Relaxed structures from a DFT study of a Si vacancy near the interface of SiO2 on the polar faces of 4H-SiC

They can include metastable forms and reference structures, such as a clean host or a free molecule. Learned potentials proposed many of the starting structures, and made any amorphous part.

A periodic cell (C91H8O63Si119, charge -2, net moment 2 μB), relaxed in r2SCAN:
281
Lattice="11.0972 0 0 -0.4268 11.089 0 -0.8096 0.6209 25.9901" pbc="T T T"
C 4.084 4.644 0.52
C 4.96 1.658 0.676
C 1.054 5.285 0.694
C 3.228 7.639 0.66
C 8.319 9.188 0.689
C 10.881 0.161 0.776
C 7.964 1.106 0.761
C 1.904 2.396 0.78
C 10.005 3.135 0.827
C 7.055 3.947 0.818
C 0.181 8.304 0.78
C 5.336 9.839 0.804
C 2.334 10.573 0.764
C 6.322 6.85 0.897
Si 3.636 2.91 1.24
Si 2.783 5.866 1.175
Si 10.766 6.511 1.15
Si 1.894 8.819 1.332
Si 9.949 9.516 1.347
Si 7.09 10.34 1.254
Si 1.468 0.679 1.378
Si 6.634 2.231 1.372
Si 0.601 3.599 1.379
Si 5.747 5.131 1.354
Si 4.961 8.097 1.374
Si 4.056 11.052 1.366
Si 9.64 1.431 1.494
Si 8.674 4.664 1.491
C 7.649 6.71 1.714
C 2.739 5.849 3.129
C 3.606 2.897 3.178
C -0.283 6.559 3.15
C 7.792 7.256 3.155
C 4.863 8.081 3.247
C 1.889 8.809 3.224
C 9.983 9.523 3.247
C 7.024 10.323 3.201
C 1.459 0.67 3.268
C 9.592 1.397 3.341
C 6.582 2.158 3.262
C 0.606 3.62 3.269
C 8.693 4.356 3.346
C 5.687 5.091 3.252
C 4.025 11.039 3.252
Si 2.323 4.13 3.812
Si 4.428 6.344 3.833
Si 1.436 7.067 3.774
Si 9.529 7.778 3.775
Si 6.591 8.566 3.797
Si 6.168 0.428 3.856
Si 3.17 1.177 3.852
Si 0.197 1.903 3.91
Si 8.288 2.638 3.894
Si 5.288 3.378 3.863
Si 10.411 4.859 3.856
Si 7.397 5.579 3.89
Si 3.589 9.308 3.857
Si 0.592 10.021 3.857
Si 8.716 10.751 3.877
C 2.33 4.124 5.739
C 4.433 6.344 5.745
C 1.46 7.069 5.712
C 9.552 7.792 5.717
C 6.583 8.559 5.727
C 6.155 0.413 5.764
C 3.169 1.17 5.768
C 0.188 1.898 5.799
C 8.282 2.621 5.791
C 5.295 3.372 5.771
C 10.429 4.852 5.763
C 7.413 5.586 5.79
C 3.589 9.302 5.763
C 0.604 10.026 5.768
C 8.712 10.754 5.777
Si -0.245 6.579 6.337
Si 7.848 7.321 6.348
Si 1.464 0.663 6.391
Si 9.566 1.39 6.38
Si 6.573 2.131 6.381
Si 3.595 2.889 6.386
Si 0.622 3.632 6.367
Si 8.713 4.357 6.365
Si 5.707 5.107 6.372
Si 2.736 5.849 6.362
Si 4.875 8.068 6.357
Si 1.885 8.79 6.363
Si 9.988 9.516 6.362
Si 7.005 10.271 6.379
Si 4.023 11.023 6.383
C -0.231 6.585 8.238
C 7.851 7.333 8.243
C 1.465 0.667 8.295
C 9.566 1.388 8.266
C 6.568 2.125 8.275
C 3.596 2.884 8.297
C 0.629 3.628 8.262
C 8.721 4.354 8.261
C 5.707 5.11 8.264
C 2.74 5.844 8.279
C 4.875 8.066 8.269
C 1.892 8.793 8.274
C 9.997 9.527 8.272
C 7.003 10.278 8.29
C 4.021 11.02 8.294
Si 6.98 3.858 8.84
Si 9.149 6.114 8.823
Si 7.863 0.915 8.913
Si 4.869 1.651 8.938
Si 1.893 2.4 8.92
Si 10.027 3.104 8.85
Si 4.014 4.61 8.916
Si 1.034 5.349 8.9
Si 6.152 6.832 8.885
Si 3.175 7.566 8.907
Si 0.183 8.298 8.89
Si 8.285 9.044 8.897
Si 5.299 9.784 8.917
Si 2.318 10.519 8.908
Si -0.677 11.259 8.899
C 10.041 3.093 10.722
C 6.974 3.849 10.7
C 9.152 6.12 10.683
C 7.868 0.921 10.835
C 1.895 2.408 10.838
C 4.024 4.61 10.834
C 1.039 5.344 10.824
C 6.156 6.831 10.794
C 3.182 7.568 10.826
C 0.183 8.295 10.795
C 8.287 9.045 10.805
C 5.301 9.785 10.833
C 2.317 10.522 10.809
C -0.678 11.27 10.804
C 4.869 1.651 10.878
Si 8.723 4.354 11.107
Si 1.461 0.673 11.411
Si 5.759 5.093 11.392
Si -0.268 6.562 11.399
Si 7.872 7.3 11.392
Si 1.886 8.798 11.42
Si 10.004 9.541 11.4
Si 7.012 10.278 11.444
Si 9.578 1.423 11.453
Si 6.596 2.163 11.453
Si 3.589 2.901 11.502
Si 0.593 3.622 11.458
Si 2.752 5.845 11.456
Si 4.892 8.061 11.464
Si 4.012 10.998 11.481
C 8.731 4.339 12.836
C 1.469 0.676 13.275
C 5.806 5.08 13.28
C -0.293 6.534 13.311
C 7.892 7.271 13.298
C 1.871 8.796 13.304
C 10.009 9.557 13.278
C 7.014 10.278 13.341
C 9.577 1.451 13.445
C 6.612 2.177 13.394
C 0.557 3.627 13.423
C 2.774 5.86 13.371
C 4.911 8.055 13.417
C 4.014 10.981 13.413
C 3.574 2.921 13.475
Si 7.627 5.438 13.809
Si 8.348 2.879 13.892
Si 10.187 4.793 13.862
Si 4.546 6.3 13.93
Si 1.412 7.074 13.907
Si 9.588 7.814 13.86
Si 0.61 10.044 13.895
Si 8.722 10.776 13.943
Si 6.165 0.428 13.972
Si 3.156 1.147 13.969
Si 0.219 1.874 14
Si 5.34 3.413 13.971
Si 6.655 8.526 13.976
Si 3.551 9.217 14.039
Si 2.24 4.196 14.053
C 8.71 4.407 15.162
H 1.254 7.149 15.355
O 9.531 7.944 15.495
O 0.665 10.211 15.546
O 6.076 0.434 15.593
O 2.954 1.025 15.604
O 5.509 3.627 15.607
O 4.788 6.167 15.564
O 6.982 8.563 15.614
O 8.729 10.517 15.58
O 0.427 1.661 15.665
O 1.993 4.484 15.675
O 3.328 8.947 15.663
Si 8.481 9.006 16.15
Si 1.528 0.545 16.231
H 8.689 4.446 16.249
Si 5.189 4.919 16.529
H 10.395 1.762 17.085
Si 2.402 5.137 17.11
O 2.45 6.754 17.109
Si 3.093 8.249 17.123
Si 6.231 0.752 17.154
O 7.456 1.787 17.342
O 3.884 4.575 17.421
O 4.886 1.465 17.726
O 6.282 5.29 17.657
O 8.756 8.954 17.718
O 4.562 8.176 17.786
O 1.226 11.503 17.831
O 10.025 1.536 17.95
O 6.084 10.41 17.879
O 2.112 9.112 18.079
O 1.504 4.588 18.337
Si 8.62 2.153 18.409
O 8.736 3.777 18.535
O 8.956 6.484 18.724
Si 5.584 9.07 18.652
Si 8.405 7.994 18.97
Si 1.485 10.331 18.951
Si 4.558 2.217 19.131
O 6.79 8.08 19.074
O 2.994 2.598 19.257
Si 5.893 5.041 19.256
O 5.491 3.487 19.398
Si 8.717 5.075 19.512
O 0.07 10.01 19.643
Si 1.895 3.705 19.662
H 4.845 5.94 19.726
O 8.192 1.447 19.797
O 4.831 9.553 19.979
O 7.233 5.226 20.144
O 0.538 3.005 20.199
O 2.506 10.691 20.173
O 4.985 1.161 20.262
O 9.075 8.588 20.298
O 9.815 4.868 20.667
Si 4.061 10.778 20.681
Si -0.968 9.687 20.849
O 2.478 4.638 20.871
Si 8.691 1.16 21.312
Si -0.487 3.608 21.325
O 9.287 10.986 21.316
O 9.551 2.475 21.738
O 1.129 6.693 21.749
O -0.142 9.024 22.069
O 7.355 0.93 22.204
Si 1.725 5.246 22.192
O 4.514 10.693 22.218
O 0.468 4.223 22.496
Si 0.314 7.649 22.785
Si 5.65 11.488 23.099
O 10.091 6.825 23.252
O 2.651 5.493 23.484
O 5.263 1.528 23.883
O 1.327 7.913 24.016
O 8.861 4.591 24.173
O 6.189 10.522 24.23
O 9.761 2.118 24.344
O 4.222 3.715 24.254
O 8.755 10.441 24.295
O 0.03 11.338 24.328
O 2.678 1.61 24.379
O 5.147 6.038 24.395
O 6.874 8.173 24.396
O 2.423 10.14 24.352
O 4.116 8.26 24.454
Si 3.764 5.19 24.649
Si 9.761 5.922 24.561
Si 4.133 2.218 24.792
Si 2.569 8.595 24.823
Si 10.071 0.608 24.904
Si 7.404 9.684 24.921
Si 1.527 11.352 24.917
Si 5.505 7.521 24.992
Si 8.807 3.219 25.109
O 0.124 5.549 25.243
O 7.449 2.217 25.338
H 1.004 3.029 25.676
H 6.273 4.543 25.717
O 9.062 6.858 25.68
H -0.638 8.984 25.674
H 4.498 10.45 25.702

A periodic cell (C91H8O63Si119, charge -3, net moment 1 μB), relaxed in r2SCAN:
281
Lattice="11.0972 0 0 -0.4268 11.089 0 -0.8096 0.6209 25.9901" pbc="T T T"
C 4.107 4.677 0.524
C 3.154 7.643 0.643
C 7.95 1.075 0.745
C 4.952 1.674 0.674
C 1.013 5.245 0.677
C 10.815 0.078 0.8
C 1.909 2.36 0.777
C 10.047 3.029 0.82
C 7.138 3.995 0.824
C 6.265 6.982 0.826
C 0.104 8.228 0.818
C 8.16 8.925 0.832
C 5.266 9.862 0.782
C 2.288 10.548 0.767
Si 10.609 6.378 1.143
Si 3.642 2.925 1.249
Si 2.744 5.871 1.171
Si 5.817 5.212 1.332
Si 1.825 8.782 1.342
Si 6.994 10.327 1.302
Si 1.437 0.646 1.393
Si 6.639 2.252 1.365
Si 0.628 3.563 1.383
Si 4.898 8.133 1.372
Si 9.92 9.432 1.405
Si 4.009 11.068 1.374
Si 9.62 1.366 1.509
Si 8.9 4.455 1.459
C 7.316 7.852 1.651
C 2.731 5.852 3.123
C 7.827 7.351 3.097
C 6.577 2.181 3.249
C 3.608 2.918 3.175
C 5.713 5.137 3.214
C -0.272 6.554 3.187
C 4.815 8.094 3.239
C 1.865 8.813 3.229
C 7.005 10.367 3.21
C 1.445 0.675 3.271
C 9.582 1.396 3.346
C 0.607 3.618 3.268
C 8.722 4.343 3.323
C 9.966 9.527 3.274
C 4.005 11.055 3.251
Si 6.571 8.584 3.697
Si 5.3 3.415 3.845
Si 2.319 4.142 3.817
Si 7.44 5.636 3.807
Si 4.418 6.367 3.821
Si 1.423 7.067 3.786
Si 9.54 7.775 3.8
Si 6.146 0.457 3.864
Si 3.16 1.196 3.856
Si 0.187 1.91 3.919
Si 8.282 2.646 3.904
Si 10.426 4.871 3.882
Si 3.564 9.317 3.863
Si 0.582 10.026 3.871
Si 8.696 10.762 3.902
C 5.294 3.401 5.75
C 2.32 4.139 5.737
C 7.423 5.63 5.724
C 4.427 6.36 5.731
C 1.454 7.083 5.72
C 9.544 7.81 5.725
C 6.558 8.59 5.708
C 6.139 0.442 5.761
C 3.158 1.191 5.761
C 0.177 1.911 5.8
C 8.273 2.641 5.791
C 10.428 4.861 5.775
C 3.572 9.324 5.761
C 0.593 10.041 5.769
C 8.698 10.771 5.787
Si 5.714 5.136 6.348
Si -0.254 6.593 6.349
Si 7.829 7.359 6.336
Si 4.871 8.092 6.346
Si 1.456 0.678 6.394
Si 9.554 1.41 6.394
Si 6.563 2.157 6.385
Si 3.592 2.91 6.38
Si 0.614 3.643 6.383
Si 8.705 4.384 6.36
Si 2.731 5.866 6.362
Si 1.875 8.804 6.37
Si 9.979 9.532 6.371
Si 6.982 10.283 6.375
Si 4.01 11.043 6.385
C 5.711 5.127 8.245
C -0.245 6.598 8.243
C 7.843 7.349 8.234
C 1.459 0.681 8.285
C 9.559 1.412 8.274
C 6.561 2.151 8.274
C 3.593 2.899 8.281
C 0.616 3.64 8.271
C 8.706 4.378 8.251
C 2.731 5.86 8.267
C 4.862 8.083 8.256
C 1.88 8.808 8.273
C 9.991 9.544 8.267
C 6.99 10.301 8.28
C 4.012 11.039 8.289
Si 9.135 6.123 8.842
Si 7.852 0.934 8.916
Si 4.866 1.67 8.942
Si 1.89 2.412 8.916
Si 10.004 3.135 8.879
Si 6.983 3.881 8.859
Si 4.008 4.626 8.9
Si 1.026 5.366 8.903
Si 6.142 6.853 8.876
Si 3.166 7.582 8.902
Si 0.172 8.309 8.897
Si 8.275 9.066 8.887
Si 5.289 9.8 8.911
Si 2.31 10.534 8.909
Si -0.682 11.275 8.899
C 6.976 3.872 10.724
C 9.135 6.125 10.707
C 7.861 0.94 10.825
C 1.895 2.413 10.816
C 10.013 3.128 10.759
C 4.006 4.623 10.801
C 1.029 5.358 10.813
C 6.141 6.851 10.773
C 3.171 7.582 10.814
C 0.173 8.299 10.797
C 8.28 9.073 10.778
C 5.292 9.801 10.821
C 2.312 10.534 10.803
C -0.677 11.281 10.788
C 4.873 1.668 10.877
Si 8.698 4.386 11.245
Si 1.456 0.685 11.409
Si 5.734 5.114 11.378
Si 2.739 5.857 11.441
Si -0.281 6.561 11.425
Si 7.856 7.332 11.378
Si 1.877 8.809 11.417
Si 9.996 9.553 11.392
Si 7.005 10.299 11.432
Si 9.575 1.426 11.452
Si 6.605 2.183 11.48
Si 3.585 2.915 11.49
Si 0.601 3.631 11.451
Si 4.88 8.077 11.453
Si 4.008 11.013 11.477
C 8.671 4.404 13.004
C 5.735 5.107 13.228
C 7.866 7.344 13.242
C 1.464 0.685 13.271
C -0.304 6.519 13.337
C 1.865 8.806 13.296
C 10.007 9.553 13.266
C 7.002 10.305 13.323
C 9.588 1.422 13.383
C 6.635 2.192 13.421
C 0.599 3.623 13.361
C 2.751 5.877 13.35
C 4.895 8.074 13.4
C 4.01 10.993 13.405
C 3.584 2.929 13.456
Si 9.568 7.807 13.844
Si 7.499 5.563 13.874
Si 4.511 6.316 13.904
Si 1.394 7.082 13.899
Si 6.639 8.561 13.947
Si 0.604 10.053 13.881
Si 8.724 10.779 13.911
Si 6.162 0.453 13.964
Si 3.152 1.16 13.953
Si 0.199 1.898 13.996
Si 8.443 2.855 13.998
Si 5.351 3.435 13.951
Si 2.247 4.198 14.015
Si 10.227 4.717 13.955
Si 3.542 9.23 14.028
C 9.333 3.831 15.325
H 1.268 7.167 15.35
O 4.733 6.186 15.544
O 9.507 7.955 15.479
O 0.675 10.204 15.537
O 6.061 0.423 15.59
O 2.962 1.031 15.592
O 5.495 3.641 15.59
O 2.006 4.481 15.647
O 6.954 8.596 15.59
O 8.721 10.53 15.556
O 0.429 1.645 15.66
O 3.328 8.955 15.66
Si 8.458 9.018 16.118
Si 1.535 0.542 16.211
H 9.64 3.621 16.339
Si 5.206 4.95 16.494
Si 6.213 0.727 17.147
H 10.351 1.698 17.084
Si 2.416 5.131 17.079
O 2.431 6.752 17.108
Si 3.082 8.242 17.107
O 7.425 1.764 17.372
O 3.902 4.592 17.404
O 4.865 1.42 17.742
O 6.276 5.315 17.65
O 8.728 8.954 17.692
O 4.543 8.16 17.792
O 1.238 11.5 17.818
O 6.075 10.386 17.871
O 9.999 1.496 17.965
O 2.109 9.105 18.081
O 1.519 4.572 18.311
Si 8.597 2.124 18.422
O 8.714 3.741 18.576
Si 5.575 9.051 18.643
O 8.951 6.477 18.725
Si 8.392 7.987 18.938
Si 1.496 10.335 18.94
Si 4.559 2.202 19.13
O 6.779 8.06 19.07
Si 5.876 5.038 19.232
O 2.993 2.577 19.257
O 5.491 3.476 19.376
Si 8.695 5.067 19.503
Si 1.897 3.694 19.634
O 0.077 10.034 19.645
H 4.821 5.917 19.726
O 8.178 1.412 19.82
O 4.844 9.548 19.982
O 7.211 5.228 20.135
O 0.529 3.008 20.172
O 2.519 10.683 20.172
O 4.985 1.167 20.289
O 9.063 8.606 20.26
O 9.797 4.867 20.663
Si 4.075 10.771 20.685
Si -0.975 9.685 20.826
O 2.487 4.614 20.855
Si 8.693 1.148 21.328
Si -0.494 3.607 21.298
O 9.289 10.971 21.353
O 9.556 2.468 21.737
O 1.167 6.691 21.706
O -0.166 8.993 22.043
Si 1.728 5.233 22.164
O 4.549 10.666 22.226
O 7.378 0.908 22.261
O 0.469 4.215 22.469
Si 0.296 7.609 22.729
O 10.1 6.718 23.131
Si 5.652 11.475 23.131
O 2.625 5.481 23.478
O 5.231 1.514 23.886
O 1.248 7.886 24.005
O 4.182 3.701 24.248
O 8.855 4.547 24.175
O 9.732 2.047 24.349
O 2.363 10.12 24.33
O 6.172 10.543 24.319
O -0.02 11.283 24.344
O 2.644 1.587 24.393
O 5.115 6.023 24.388
O 4.014 8.224 24.371
O 6.784 8.152 24.35
O 8.683 10.373 24.448
Si 9.756 5.911 24.498
Si 3.73 5.179 24.647
Si 4.101 2.207 24.795
Si 2.485 8.574 24.808
Si 5.397 7.529 24.948
Si 1.486 11.328 24.924
Si 9.611 11.644 24.944
Si 7.325 9.589 24.96
Si 8.8 3.177 25.094
O 0.093 5.509 25.223
O 7.419 2.218 25.331
O 9.076 6.942 25.515
H 1.006 3.008 25.674
H 6.351 4.614 25.721
H -0.716 8.923 25.715
H 4.414 10.503 25.682

A periodic cell (C91H8O63Si119, charge -4), relaxed in r2SCAN:
281
Lattice="11.0972 0 0 -0.4268 11.089 0 -0.8096 0.6209 25.9901" pbc="T T T"
C 4.114 4.672 0.52
C 3.162 7.638 0.64
C 7.955 1.069 0.742
C 4.959 1.668 0.667
C 1.019 5.241 0.673
C 10.822 0.073 0.796
C 1.916 2.356 0.772
C 10.054 3.024 0.814
C 7.144 3.99 0.816
C 6.272 6.975 0.819
C 0.113 8.225 0.811
C 8.168 8.918 0.825
C 5.272 9.857 0.777
C 2.295 10.545 0.762
Si 10.615 6.376 1.144
Si 3.649 2.92 1.249
Si 2.751 5.867 1.17
Si 5.823 5.206 1.332
Si 1.832 8.778 1.341
Si 7.001 10.316 1.303
Si 1.444 0.642 1.393
Si 6.645 2.247 1.362
Si 0.634 3.558 1.382
Si 4.911 8.129 1.373
Si 9.928 9.427 1.404
Si 4.015 11.064 1.373
Si 9.626 1.361 1.507
Si 8.906 4.451 1.453
C 7.326 7.843 1.64
C 2.737 5.848 3.116
C 7.826 7.354 3.09
C 6.582 2.176 3.242
C 3.614 2.913 3.171
C 5.718 5.132 3.209
C -0.27 6.55 3.177
C 4.822 8.09 3.236
C 1.87 8.808 3.224
C 7.01 10.36 3.206
C 4.01 11.05 3.246
C 1.451 0.669 3.268
C 9.588 1.391 3.34
C 0.612 3.612 3.262
C 8.726 4.34 3.314
C 9.971 9.522 3.269
Si 6.574 8.581 3.716
Si 5.305 3.409 3.845
Si 2.325 4.138 3.817
Si 7.444 5.634 3.804
Si 4.423 6.362 3.821
Si 1.428 7.061 3.785
Si 9.543 7.771 3.799
Si 6.151 0.452 3.864
Si 3.165 1.191 3.858
Si 0.193 1.904 3.919
Si 8.286 2.641 3.901
Si 10.431 4.867 3.878
Si 3.569 9.312 3.863
Si 0.587 10.02 3.873
Si 8.7 10.758 3.902
C 5.298 3.394 5.747
C 2.325 4.132 5.731
C 7.426 5.624 5.715
C 4.429 6.354 5.727
C 1.458 7.077 5.711
C 9.547 7.802 5.721
C 6.561 8.584 5.707
C 6.143 0.434 5.755
C 3.162 1.183 5.761
C 0.179 1.904 5.796
C 8.276 2.633 5.781
C 10.431 4.854 5.765
C 3.577 9.315 5.755
C 0.597 10.035 5.769
C 8.7 10.763 5.782
Si 8.708 4.377 6.348
Si 5.718 5.132 6.35
Si -0.246 6.586 6.349
Si 7.83 7.352 6.338
Si 1.458 0.674 6.4
Si 9.556 1.401 6.393
Si 6.569 2.147 6.385
Si 3.595 2.906 6.384
Si 0.621 3.639 6.381
Si 2.733 5.859 6.363
Si 4.874 8.084 6.355
Si 1.881 8.796 6.369
Si 9.98 9.526 6.374
Si 6.985 10.278 6.381
Si 4.015 11.032 6.385
C 8.709 4.373 8.233
C 5.715 5.127 8.241
C -0.235 6.596 8.237
C 7.845 7.346 8.231
C 1.464 0.679 8.29
C 9.56 1.406 8.268
C 6.564 2.14 8.27
C 3.596 2.901 8.283
C 0.624 3.639 8.263
C 2.737 5.857 8.268
C 4.868 8.077 8.263
C 1.888 8.804 8.267
C 9.99 9.542 8.266
C 6.994 10.294 8.283
C 4.017 11.032 8.282
Si 6.984 3.875 8.848
Si 9.141 6.122 8.831
Si 7.857 0.929 8.924
Si 4.864 1.663 8.941
Si 1.895 2.413 8.924
Si 10.013 3.13 8.862
Si 4.017 4.628 8.91
Si 1.032 5.362 8.908
Si 6.15 6.848 8.889
Si 3.171 7.578 8.909
Si 0.18 8.315 8.895
Si 8.277 9.06 8.897
Si 5.293 9.796 8.917
Si 2.315 10.532 8.913
Si -0.68 11.271 8.904
C 10.028 3.122 10.728
C 6.983 3.87 10.704
C 9.146 6.125 10.687
C 7.867 0.943 10.839
C 1.899 2.425 10.825
C 4.021 4.63 10.813
C 1.035 5.36 10.823
C 6.157 6.845 10.791
C 3.178 7.584 10.823
C 0.186 8.314 10.782
C 8.282 9.069 10.789
C 5.298 9.8 10.829
C 2.316 10.538 10.807
C -0.677 11.283 10.79
C 4.869 1.658 10.859
Si 8.717 4.374 11.167
Si 1.459 0.691 11.409
Si 5.76 5.095 11.407
Si 2.748 5.855 11.448
Si -0.286 6.582 11.409
Si 7.885 7.315 11.402
Si 1.882 8.813 11.418
Si 10.002 9.552 11.395
Si 7.013 10.297 11.44
Si 9.589 1.448 11.463
Si 6.585 2.195 11.467
Si 3.6 2.915 11.493
Si 0.582 3.629 11.47
Si 4.891 8.071 11.462
Si 4.008 11.014 11.475
C 8.72 4.352 12.902
C 1.473 0.676 13.274
C 5.796 5.083 13.282
C -0.298 6.546 13.302
C 7.893 7.287 13.291
C 1.868 8.796 13.305
C 10.007 9.578 13.273
C 7.013 10.287 13.34
C 9.582 1.462 13.428
C 6.603 2.184 13.397
C 0.556 3.629 13.416
C 2.766 5.862 13.364
C 4.908 8.058 13.416
C 4.015 10.985 13.411
C 3.565 2.924 13.461
Si 9.586 7.827 13.819
Si 5.33 3.417 13.934
Si 10.2 4.81 13.925
Si 7.607 5.467 13.886
Si 4.54 6.298 13.922
Si 1.397 7.07 13.902
Si 0.607 10.049 13.884
Si 8.725 10.797 13.934
Si 6.168 0.44 13.965
Si 3.154 1.155 13.951
Si 0.216 1.879 13.973
Si 8.346 2.867 13.966
Si 2.236 4.192 14.036
Si 6.657 8.526 13.967
Si 3.55 9.219 14.025
C 8.723 4.41 15.225
H 1.249 7.137 15.353
O 9.537 7.958 15.471
O 0.674 10.208 15.545
O 6.054 0.424 15.596
O 2.957 1.033 15.597
O 5.465 3.611 15.597
O 4.727 6.163 15.573
O 6.978 8.581 15.616
O 8.733 10.529 15.579
O 0.416 1.655 15.663
O 2.052 4.448 15.679
O 3.331 8.946 15.665
Si 8.487 9.009 16.118
Si 1.528 0.551 16.208
H 8.714 4.452 16.312
Si 5.185 4.913 16.505
Si 6.212 0.731 17.146
H 10.357 1.696 17.054
Si 2.421 5.125 17.099
O 2.432 6.745 17.129
Si 3.084 8.235 17.106
O 7.416 1.775 17.384
O 3.905 4.591 17.46
O 6.288 5.269 17.643
O 8.759 8.944 17.696
O 4.865 1.42 17.751
O 4.545 8.159 17.798
O 1.237 11.503 17.82
O 10.005 1.505 17.939
O 6.078 10.393 17.881
O 2.111 9.1 18.083
O 1.516 4.567 18.33
Si 8.609 2.125 18.411
O 8.735 3.745 18.563
Si 5.581 9.05 18.639
O 8.958 6.469 18.728
Si 8.404 7.984 18.936
Si 1.498 10.333 18.933
Si 4.56 2.193 19.142
O 6.79 8.059 19.06
Si 5.882 5.023 19.229
O 2.994 2.564 19.274
O 5.49 3.466 19.407
Si 8.704 5.061 19.507
Si 1.899 3.684 19.644
O 0.081 10.031 19.646
H 4.843 5.922 19.717
O 8.202 1.418 19.815
O 4.855 9.537 19.986
O 7.219 5.214 20.133
O 0.533 2.995 20.186
O 2.525 10.674 20.17
O 4.99 1.154 20.296
O 9.069 8.595 20.265
O 9.801 4.856 20.669
Si 4.079 10.757 20.686
Si -0.968 9.678 20.826
O 2.492 4.603 20.866
Si 8.699 1.143 21.327
Si -0.49 3.599 21.309
O 9.293 10.964 21.351
O 9.56 2.46 21.746
O 1.17 6.683 21.704
O -0.158 8.988 22.041
O 7.377 0.899 22.248
Si 1.733 5.227 22.17
O 4.551 10.654 22.227
O 0.472 4.21 22.477
Si 0.302 7.603 22.73
O 10.104 6.712 23.126
Si 5.654 11.469 23.128
O 2.629 5.479 23.481
O 5.235 1.513 23.874
O 1.256 7.881 24.001
O 4.183 3.697 24.238
O 8.862 4.542 24.169
O 9.738 2.043 24.346
O 6.786 8.151 24.342
O 2.365 10.114 24.323
O 6.18 10.541 24.313
O -0.014 11.281 24.337
O 2.652 1.579 24.383
O 5.119 6.019 24.377
O 4.019 8.22 24.363
O 8.688 10.371 24.438
Si 9.76 5.907 24.498
Si 3.737 5.174 24.65
Si 4.106 2.203 24.792
Si 2.492 8.57 24.81
Si 5.402 7.524 24.945
Si 1.492 11.323 24.923
Si 9.617 11.639 24.944
Si 7.333 9.585 24.958
Si 8.806 3.172 25.093
O 0.098 5.507 25.217
O 7.424 2.215 25.323
O 9.081 6.944 25.507
H 1.013 3.003 25.669
H 6.355 4.608 25.713
H -0.708 8.92 25.709
H 4.42 10.5 25.678
